Relaxed structures: P63/mmc Ti2AlN(0001) on Pnma Co2Si(100)

10 cells of Ti2AlN(0001) on 3 of Co2Si(100), with [5-4-10] along [011]; the film is strained by +3.1% and −3.0% in the plane and +0.1% along its normal. The learned potential PET-MAD placed the film on the substrate, for up to three pairs of terminations. DFT then relaxed up to 6 Å on each side of the interface, with the rest of the substrate held and the rest of the film rigid, and the same atoms of each slab alone.

The strained slab of P63/mmc Ti2AlN(0001) alone (20 Al, 20 N and 40 Ti atoms), relaxed in r2SCAN+rVV10:
80
Lattice="3.6593 6.9824 0 -7.3186 6.9824 0 0 0 25.6" pbc="T T F"
Ti -0.297 2.62 7.149
Ti -3.224 3.319 7.149
Ti 1.899 4.715 7.149
Ti -1.028 5.413 7.149
Ti -3.956 6.112 7.149
Ti -6.883 6.81 7.149
Ti 1.167 7.508 7.149
Ti -1.76 8.206 7.149
Ti -4.688 8.905 7.149
Ti -2.492 10.999 7.149
N -2.005 2.155 8.282
N 0.191 4.249 8.282
N -2.737 4.948 8.282
N -5.664 5.646 8.282
N 2.386 6.344 8.282
N -0.541 7.042 8.282
N -3.469 7.741 8.282
N -6.396 8.439 8.282
N -1.273 9.835 8.282
N -4.2 10.534 8.282
Ti -0.787 0.992 9.444
Ti 1.409 3.086 9.444
Ti -1.519 3.784 9.444
Ti -4.446 4.483 9.444
Ti 0.677 5.879 9.444
Ti -2.251 6.577 9.444
Ti -5.178 7.276 9.444
Ti -0.055 8.672 9.444
Ti -2.982 9.37 9.444
Ti -3.714 12.163 9.444
Al -0.258 2.62 11.683
Al -3.185 3.318 11.683
Al 1.938 4.715 11.683
Al -0.989 5.413 11.683
Al -3.917 6.111 11.683
Al -6.844 6.81 11.683
Al 1.206 7.508 11.683
Al -1.721 8.206 11.683
Al -4.649 8.904 11.683
Al -2.453 10.999 11.683
Ti -0.767 0.991 13.889
Ti 1.428 3.085 13.889
Ti -1.499 3.784 13.889
Ti -4.427 4.482 13.889
Ti 0.696 5.878 13.889
Ti -2.231 6.577 13.889
Ti -5.158 7.275 13.889
Ti -0.035 8.671 13.889
Ti -2.963 9.37 13.889
Ti -3.695 12.162 13.889
N -1.993 2.155 15.052
N 0.202 4.25 15.052
N -2.725 4.948 15.052
N -5.653 5.646 15.052
N 2.398 6.344 15.052
N -0.53 7.042 15.052
N -3.457 7.741 15.052
N -6.385 8.439 15.052
N -1.262 9.835 15.052
N -4.189 10.534 15.052
Ti -0.293 2.619 16.219
Ti -3.22 3.317 16.219
Ti 1.903 4.713 16.219
Ti -1.024 5.412 16.219
Ti -3.952 6.11 16.219
Ti -6.879 6.808 16.219
Ti 1.171 7.506 16.219
Ti -1.756 8.205 16.219
Ti -4.684 8.903 16.219
Ti -2.488 10.998 16.219
Al -0.814 0.982 18.448
Al 1.382 3.077 18.448
Al -1.545 3.775 18.448
Al -4.473 4.473 18.448
Al 0.65 5.87 18.448
Al -2.277 6.568 18.448
Al -5.205 7.266 18.448
Al -0.082 8.662 18.448
Al -3.009 9.361 18.448
Al -3.741 12.154 18.448

The interface (20 Al, 60 Co, 20 N, 30 Si and 40 Ti atoms), relaxed in r2SCAN+rVV10:
170
Lattice="3.6593 6.9824 0 -7.3186 6.9824 0 0 0 38.4" pbc="T T F"
Co -2.742 5.004 7.129
Co 0.917 5.004 7.129
Co -2.742 11.986 7.129
Si -2.744 2.738 7.707
Si 0.915 2.738 7.707
Co -6.402 7.441 7.701
Co -2.743 7.441 7.701
Co 0.916 7.441 7.701
Si -2.744 9.72 7.707
Si -4.572 6.22 8.042
Si -0.913 6.22 8.042
Si 2.746 6.22 8.042
Co -0.914 3.953 8.394
Co -4.573 10.935 8.394
Co -0.914 10.935 8.394
Co -0.914 1.607 8.876
Co -4.573 8.589 8.876
Co -0.914 8.589 8.876
Co -2.744 5.461 9.34
Co 0.916 5.461 9.34
Co -2.744 12.443 9.34
Co -2.745 3.062 9.995
Co 0.914 3.062 9.995
Co -2.745 10.045 9.995
Si -6.402 7.739 10.052
Si -2.743 7.739 10.052
Si 0.916 7.739 10.052
Si -0.914 4.227 10.631
Si -4.574 11.209 10.631
Si -0.914 11.209 10.631
Co -4.574 6.537 10.661
Co -0.915 6.537 10.661
Co 2.744 6.537 10.661
Co -0.915 1.944 11.319
Co -4.575 8.927 11.319
Co -0.915 8.927 11.319
Co -2.744 5.034 11.714
Co 0.915 5.034 11.714
Co -2.744 12.017 11.714
Co -6.404 7.435 12.326
Co -2.744 7.435 12.326
Co 0.915 7.435 12.326
Si -2.744 2.753 12.454
Si 0.915 2.753 12.454
Si -2.744 9.735 12.454
Si -4.574 6.244 12.946
Si -0.915 6.244 12.946
Si 2.744 6.244 12.946
Co -0.912 3.951 13.076
Co -4.571 10.93 13.085
Co -0.918 10.935 13.082
Co -0.906 1.521 13.692
Co -4.587 8.504 13.692
Co -0.913 8.508 13.682
Co -2.736 5.447 14.116
Co 0.921 5.449 14.114
Co -2.75 12.441 14.12
Co -2.734 3.046 14.686
Co 0.919 3.037 14.715
Co -2.741 10.027 14.72
Si -2.728 7.739 14.817
Si 0.909 7.742 14.83
Si -6.411 7.741 14.908
Si -0.914 4.223 15.355
Co -4.562 6.535 15.421
Si -4.579 11.217 15.366
Si -0.9 11.229 15.36
Co -0.902 6.524 15.457
Co 2.728 6.547 15.459
Co -0.933 2.014 16.074
Co -4.578 8.971 16.067
Co -0.884 9.025 16.054
Co 0.888 4.973 16.544
Co -2.766 11.984 16.534
Co -2.714 4.965 16.568
Co -2.647 7.387 17.024
Co 0.9 7.418 17.057
Co -6.387 7.327 17.157
Si -2.749 9.682 17.447
Si 0.874 2.64 17.493
Si -4.442 6.176 17.612
Si -2.774 2.689 17.664
Si 2.679 6.045 17.659
Si -0.821 6.137 17.745
Co -0.926 3.859 17.947
Co -4.624 10.824 17.87
Co -0.973 10.97 17.945
Co -0.952 1.278 18.308
Co -4.487 8.351 18.317
Co -0.956 8.485 18.301
Ti 0.901 4.63 19.817
Ti -2.018 5.291 19.949
Ti -2.709 8.101 19.95
Ti -3.46 10.875 19.93
Ti 0.236 7.454 19.961
Ti -1.278 2.539 20.114
Ti -4.942 6.026 20.071
Ti 3.12 6.773 20.112
Ti -5.708 8.823 20.061
Ti -0.584 10.161 20.083
N 1.424 6.238 21.141
N -5.176 10.457 21.143
N -0.781 4.199 21.187
N -3.716 4.857 21.185
N -1.51 6.93 21.158
N -4.468 7.652 21.246
N 0.683 9.03 21.243
N -2.271 9.714 21.186
N -2.972 12.512 21.155
N -0.071 1.371 21.301
Ti 2.631 5.066 22.309
Ti -0.28 5.79 22.307
Ti -3.216 6.479 22.336
Ti -1.044 8.547 22.348
Ti -3.966 9.275 22.339
Ti 0.445 3.027 22.351
Ti -2.496 3.713 22.365
Ti -6.158 7.16 22.387
Ti 1.884 7.863 22.386
Ti -1.774 11.361 22.352
Al -1.226 2.525 24.585
Al 0.969 4.62 24.585
Al -1.958 5.318 24.585
Al -4.886 6.016 24.585
Al 3.165 6.714 24.585
Al 0.237 7.413 24.585
Al -2.69 8.111 24.585
Al -5.617 8.809 24.585
Al -0.495 10.206 24.585
Al -3.422 10.904 24.585
Ti 0.459 2.99 26.79
Ti -2.468 3.688 26.79
Ti 2.655 5.085 26.79
Ti -0.272 5.783 26.79
Ti -3.2 6.481 26.79
Ti -6.127 7.18 26.79
Ti 1.923 7.878 26.79
Ti -1.004 8.576 26.79
Ti -3.932 9.274 26.79
Ti -1.736 11.369 26.79
N -0.035 1.361 27.953
N -0.767 4.154 27.953
N -3.694 4.853 27.953
N 1.429 6.249 27.953
N -1.499 6.947 27.953
N -4.426 7.646 27.953
N 0.697 9.042 27.953
N -2.231 9.74 27.953
N -5.158 10.438 27.953
N -2.962 12.533 27.953
Ti -1.262 2.523 29.121
Ti 0.934 4.618 29.121
Ti -1.993 5.316 29.121
Ti -4.921 6.015 29.121
Ti 3.13 6.713 29.121
Ti 0.202 7.411 29.121
Ti -2.725 8.109 29.121
Ti -5.653 8.808 29.121
Ti -0.53 10.204 29.121
Ti -3.457 10.902 29.121
Al 0.413 2.981 31.349
Al -2.514 3.68 31.349
Al 2.609 5.076 31.349
Al -0.319 5.774 31.349
Al -3.246 6.473 31.349
Al -6.174 7.171 31.349
Al 1.877 7.869 31.349
Al -1.051 8.567 31.349
Al -3.978 9.265 31.349
Al -1.783 11.36 31.349

The interface (20 Al, 60 Co, 20 N, 30 Si and 40 Ti atoms), relaxed in r2SCAN+rVV10:
170
Lattice="3.6593 6.9824 0 -7.3186 6.9824 0 0 0 38.4" pbc="T T F"
Co -0.908 1.783 7.128
Co -4.568 8.765 7.128
Co -0.909 8.765 7.128
Co -2.738 5.115 7.449
Co 0.921 5.115 7.449
Co -2.738 12.098 7.449
Si -2.74 2.857 7.982
Si 0.919 2.857 7.982
Si -2.74 9.839 7.982
Co -6.402 7.501 8.201
Co -2.743 7.501 8.201
Co 0.917 7.501 8.201
Si -4.572 6.232 8.321
Si -0.913 6.232 8.321
Si 2.747 6.232 8.321
Co -0.912 3.977 8.74
Co -4.571 10.959 8.74
Co -0.912 10.959 8.74
Co -0.913 1.551 9.408
Co -4.573 8.533 9.408
Co -0.913 8.533 9.408
Co -2.747 5.492 9.732
Co 0.912 5.492 9.732
Co -2.747 12.474 9.732
Co -2.745 3.064 10.344
Co 0.914 3.064 10.344
Co -2.745 10.046 10.344
Si -6.403 7.742 10.546
Si -2.744 7.742 10.546
Si 0.916 7.742 10.546
Si -0.915 4.223 11.005
Si -4.574 11.206 11.005
Si -0.915 11.206 11.005
Co -4.575 6.527 11.11
Co -0.916 6.527 11.11
Co 2.743 6.527 11.11
Co -0.916 1.975 11.768
Co -4.575 8.957 11.768
Co -0.916 8.957 11.768
Co -2.746 5.023 12.124
Co 0.913 5.023 12.124
Co -2.746 12.005 12.124
Co -6.404 7.435 12.766
Co -2.744 7.435 12.766
Co 0.915 7.435 12.766
Si -2.744 2.753 12.893
Si 0.915 2.753 12.893
Si -2.744 9.735 12.893
Si -4.573 6.246 13.363
Si -0.913 6.24 13.355
Si 2.746 6.247 13.361
Co -0.921 3.947 13.528
Co -4.573 10.925 13.505
Co -0.916 10.922 13.499
Co -0.932 1.523 14.155
Co -4.55 8.514 14.153
Co -0.908 8.501 14.157
Co -2.756 5.471 14.525
Co 0.94 5.467 14.527
Co -2.741 12.448 14.518
Co -2.762 3.049 15.216
Co 0.902 3.058 15.164
Si -6.397 7.749 15.243
Co -2.726 10.036 15.181
Si -2.739 7.739 15.347
Si 0.927 7.747 15.365
Si -4.574 11.236 15.745
Si -0.929 11.244 15.732
Si -0.932 4.232 15.791
Co -0.892 6.527 15.789
Co -4.595 6.581 15.851
Co 2.778 6.55 15.87
Co -0.896 1.93 16.573
Co -0.923 8.855 16.603
Co -4.534 8.982 16.554
Co -2.781 5.111 16.913
Co 0.912 5.071 16.94
Co -2.719 12.05 16.95
Si 0.962 2.853 17.55
Co -6.364 7.575 17.607
Co 0.842 7.297 17.705
Co -2.915 7.519 17.722
Si 0.981 9.521 17.721
Si -2.668 9.79 17.696
Si -4.691 6.146 18.04
Si -1.123 6.243 17.967
Si 2.832 6.274 18.077
Co -0.72 10.826 18.094
Co -0.932 3.899 18.18
Co -4.523 10.948 18.167
Ti -1.113 8.421 19.736
Ti -4.068 9.079 19.874
Ti -3.216 6.292 20.006
Ti -6.252 7.008 20.003
Ti 1.855 7.777 19.955
Ti -1.876 11.233 19.979
Ti 0.398 2.874 20.066
Ti -2.558 3.587 20.071
Ti 2.568 4.938 20.195
Ti -0.275 5.612 20.151
N -4.5 7.468 21.132
N 0.605 8.914 21.129
N -2.335 9.568 21.082
N -0.115 1.22 21.176
N -3.801 4.707 21.205
N 1.372 6.164 21.246
N -1.544 6.81 21.161
N -5.224 10.261 21.241
N -3.057 12.389 21.221
N -0.831 4.002 21.27
Ti -4.994 5.871 22.344
Ti 0.117 7.313 22.32
Ti -2.794 7.967 22.27
Ti -5.718 8.64 22.333
Ti -0.628 10.041 22.288
Ti -3.52 10.714 22.344
Ti -1.335 2.378 22.355
Ti 0.866 4.476 22.407
Ti -2.069 5.184 22.375
Ti 3.056 6.596 22.381
Al 0.324 2.843 24.579
Al -2.603 3.541 24.579
Al 2.52 4.938 24.579
Al -0.408 5.636 24.579
Al -3.335 6.334 24.579
Al -6.263 7.033 24.579
Al 1.788 7.731 24.579
Al -1.14 8.429 24.579
Al -4.067 9.127 24.579
Al -1.871 11.222 24.579
Ti -1.362 2.378 26.785
Ti 0.834 4.473 26.785
Ti -2.093 5.171 26.785
Ti -5.021 5.869 26.785
Ti 3.03 6.567 26.785
Ti 0.102 7.266 26.785
Ti -2.825 7.964 26.785
Ti -5.753 8.662 26.785
Ti -0.63 10.059 26.785
Ti -3.557 10.757 26.785
N -0.135 1.214 27.948
N -0.867 4.007 27.948
N -3.795 4.705 27.948
N 1.328 6.101 27.948
N -1.599 6.8 27.948
N -4.527 7.498 27.948
N 0.596 8.894 27.948
N -2.331 9.593 27.948
N -5.258 10.291 27.948
N -3.063 12.386 27.948
Ti 0.359 2.845 29.116
Ti -2.568 3.543 29.116
Ti 2.555 4.939 29.116
Ti -0.372 5.638 29.116
Ti -3.3 6.336 29.116
Ti -6.227 7.034 29.116
Ti 1.823 7.732 29.116
Ti -1.104 8.431 29.116
Ti -4.032 9.129 29.116
Ti -1.836 11.223 29.116
Al -1.315 2.387 31.344
Al 0.88 4.481 31.344
Al -2.047 5.18 31.344
Al -4.974 5.878 31.344
Al 3.076 6.576 31.344
Al 0.149 7.274 31.344
Al -2.779 7.973 31.344
Al -5.706 8.671 31.344
Al -0.583 10.067 31.344
Al -3.511 10.766 31.344
